Relaxed structures: I4/mmm Nd2O2Te(103) on Pm-3m BaSnO3(110)

2 cells of Nd2O2Te(103) on 3 of BaSnO3(110), with [010] along [001]; the film is strained by +1.9% and −1.1% in the plane and +0.3% along its normal. The learned potential PET-MAD placed the film on the substrate, for up to three pairs of terminations. DFT then relaxed up to 6 Å on each side of the interface, with the rest of the substrate held and the rest of the film rigid, and the same atoms of each slab alone.

The interface (21 Ba, 28 Nd, 91 O, 21 Sn and 14 Te atoms), relaxed in r2SCAN+rVV10:
175
Lattice="4.1233 0 0 0 17.4936 0 0 0 53.76" pbc="T T F"
O 2.063 4.47 6.532
O 2.063 10.302 6.532
O 2.063 16.133 6.532
Ba 0.001 5.684 7.54
Ba 0.001 11.515 7.54
Ba 0.001 17.346 7.54
O 0.001 2.621 7.684
O 0.001 8.452 7.684
O 0.001 14.284 7.684
Sn 2.063 2.974 7.781
Sn 2.063 8.805 7.781
Sn 2.063 14.636 7.781
O 2.062 1.304 8.979
O 2.062 7.136 8.979
O 2.062 12.967 8.979
O 2.058 4.23 9.352
O 2.058 10.061 9.352
O 2.058 15.892 9.352
O 4.123 0.017 10.611
Sn 2.061 5.826 10.615
O 4.123 5.848 10.611
Sn 2.061 11.657 10.615
O 4.123 11.679 10.611
Sn 2.061 17.488 10.615
Ba 4.121 2.889 10.662
Ba 4.121 8.72 10.662
Ba 4.121 14.551 10.662
O 2.062 1.458 12.084
O 2.062 4.373 12.084
O 2.062 7.289 12.084
O 2.062 10.205 12.084
O 2.062 13.12 12.084
O 2.062 16.036 12.084
Ba 0 0 13.542
O 0 2.916 13.542
Sn 2.062 2.916 13.542
Ba 0 5.831 13.542
O 0 8.747 13.542
Sn 2.062 8.747 13.542
Ba 0 11.662 13.542
O 0 14.578 13.542
Sn 2.062 14.578 13.542
O 2.062 1.458 14.999
O 2.062 4.373 14.999
O 2.062 7.289 14.999
O 2.062 10.205 14.999
O 2.062 13.12 14.999
O 2.062 16.036 14.999
O 0 0 16.457
Sn 2.062 0 16.457
Ba 0 2.916 16.457
O 0 5.831 16.457
Sn 2.062 5.831 16.457
Ba 0 8.747 16.457
O 0 11.662 16.457
Sn 2.062 11.662 16.457
Ba 0 14.578 16.457
O 2.062 1.458 17.915
O 2.062 4.373 17.915
O 2.062 7.289 17.915
O 2.062 10.205 17.915
O 2.062 13.12 17.915
O 2.062 16.036 17.915
Ba 0 0 19.373
O 0 2.916 19.373
Sn 2.062 2.916 19.373
Ba 0 5.831 19.373
O 0 8.747 19.373
Sn 2.062 8.747 19.373
Ba 0 11.662 19.373
O 0 14.578 19.373
Sn 2.062 14.578 19.373
O 2.062 1.458 20.831
O 2.062 4.373 20.831
O 2.062 7.289 20.831
O 2.062 10.205 20.831
O 2.062 13.12 20.831
O 2.062 16.036 20.831
Ba 0 8.777 22.219
O 0 11.688 22.239
O 0 0.028 22.328
Sn 2.062 0.012 22.315
Ba 0 2.916 22.326
O 0 5.806 22.274
Sn 2.062 5.806 22.276
Sn 2.062 11.678 22.286
Ba 0 14.527 22.302
O 2.062 4.229 23.638
O 2.062 10.157 23.6
O 2.062 13.155 23.707
O 2.062 7.207 23.784
O 2.062 16.079 23.837
O 2.062 1.415 23.96
O 0 8.587 24.984
Ba 0.001 5.891 25.124
Sn 2.062 8.789 25.053
Ba 0 17.429 25.105
Sn 2.062 14.506 25.237
O 0.001 14.703 25.222
Sn 2.063 3.065 25.388
Ba 0.001 11.567 25.415
O 0.001 2.706 25.569
O 2.062 4.901 26.255
O 2.062 10.136 26.416
O 2.062 13.203 26.686
O 2.063 2.461 27.415
O 0.001 11.389 28.014
Te 2.063 16.518 27.994
Nd 0.001 1.83 28.305
Nd 0.001 13.594 28.403
Nd 2.063 4.9 28.534
Te 0.002 7.534 28.558
Nd 2.063 10.574 28.637
O 0.002 3.919 29.159
O 2.063 12.799 29.353
O 0.001 14.195 30.721
O 2.063 5.289 30.854
Te 2.063 1.622 31.243
Nd 0.001 16.363 31.448
Nd 0.001 4.474 31.511
Nd 2.063 7.564 31.453
Te 0.001 10.392 31.541
Nd 2.063 13.281 31.496
O 0.001 6.673 32.225
O 2.063 15.538 32.18
O 2.063 8.068 33.721
O 0.001 16.815 33.721
Nd 0 1.631 34.423
Te 2.062 4.383 34.434
Nd 0.002 7.131 34.45
Nd 2.062 10.378 34.423
Te 0.001 13.13 34.434
Nd 2.063 15.877 34.45
O 2.061 0.699 35.156
O 0 9.446 35.156
O 0.001 2.068 36.673
O 2.063 10.814 36.673
Nd 2.063 1.13 37.402
Nd 0 4.378 37.375
Te 2.062 7.129 37.386
Nd 0.002 9.877 37.402
Nd 2.062 13.124 37.375
Te 0.001 15.876 37.386
O 2.061 3.445 38.107
O 0 12.192 38.107
O 0.001 4.814 39.625
O 2.063 13.561 39.625
Te 0.001 1.129 40.338
Nd 0 7.124 40.327
Te 2.062 9.876 40.338
Nd 2.062 15.871 40.327
Nd 2.063 3.877 40.354
Nd 0.002 12.624 40.354
O 2.061 6.192 41.059
O 0 14.938 41.059
O 0 7.536 42.622
O 2.062 16.283 42.622
Nd 2.059 1.03 43.292
Nd 4.121 9.777 43.292
Te 0 3.833 43.403
Nd 2.06 6.617 43.419
Te 2.062 12.58 43.403
Nd 4.122 15.364 43.419
O 4.122 0.164 44.093
O 2.061 8.911 44.093
O 2.06 1.47 45.635
O 4.122 10.217 45.635
Nd 4.12 0.556 46.369
Nd 2.053 3.674 46.391
Te 4.118 6.572 46.373
Nd 2.058 9.302 46.369
Nd 4.114 12.421 46.391
Te 2.056 15.319 46.373
O 4.122 2.8 47.078
O 2.061 11.547 47.078

The strained slab of I4/mmm Nd2O2Te(103) alone (28 Nd, 28 O and 14 Te atoms), relaxed in r2SCAN+rVV10:
70
Lattice="4.1233 0 0 0 17.4936 0 0 0 33.6" pbc="T T F"
O 2.064 2.634 7.222
O 0.003 11.381 7.221
Nd 0.001 1.792 7.927
Te 0.002 7.589 7.936
Nd 2.065 10.539 7.927
Te 2.064 16.336 7.936
Nd 2.064 4.843 7.969
Nd 0.003 13.59 7.969
O 0.002 3.974 8.658
O 2.064 12.72 8.658
O 2.064 5.262 10.201
O 0.003 14.009 10.201
Te 2.066 1.623 10.838
Nd 2.065 7.535 10.836
Te 0.002 10.37 10.838
Nd 0.003 16.282 10.836
Nd 0.003 4.438 10.949
Nd 2.064 13.184 10.949
O 0.003 6.656 11.62
O 2.065 15.403 11.62
O 2.065 8.03 13.133
O 0.004 16.776 13.133
Nd 0.003 1.593 13.835
Te 2.065 4.345 13.846
Nd 2.064 10.34 13.835
Te 0.003 13.091 13.846
Nd 0.004 7.092 13.861
Nd 2.066 15.839 13.861
O 2.064 0.66 14.567
O 0.002 9.407 14.567
O 0.004 2.029 16.084
O 2.065 10.776 16.084
Nd 2.066 1.092 16.813
Nd 0.003 4.339 16.787
Te 2.065 7.091 16.798
Nd 0.004 9.839 16.813
Nd 2.064 13.086 16.787
Te 0.003 15.838 16.798
O 2.064 3.407 17.519
O 0.002 12.154 17.519
O 0.004 4.776 19.036
O 2.065 13.522 19.036
Te 0.003 1.091 19.75
Nd 0.003 7.086 19.738
Te 2.065 9.837 19.75
Nd 2.064 15.832 19.738
Nd 2.066 3.838 19.765
Nd 0.004 12.585 19.765
O 2.064 6.153 20.471
O 0.002 14.9 20.471
O 0.003 7.498 22.034
O 2.064 16.245 22.034
Nd 2.062 0.992 22.704
Nd 0 9.739 22.704
Te 0.003 3.795 22.815
Nd 2.063 6.579 22.83
Te 2.064 12.541 22.815
Nd 0.001 15.326 22.83
O 0.001 0.126 23.505
O 2.063 8.873 23.505
O 2.062 1.431 25.046
O 0.001 10.178 25.046
Nd 4.122 0.517 25.781
Nd 2.055 3.636 25.802
Te 4.12 6.534 25.785
Nd 2.061 9.264 25.781
Nd 4.117 12.383 25.802
Te 2.058 15.28 25.785
O 0.001 2.762 26.49
O 2.063 11.509 26.49
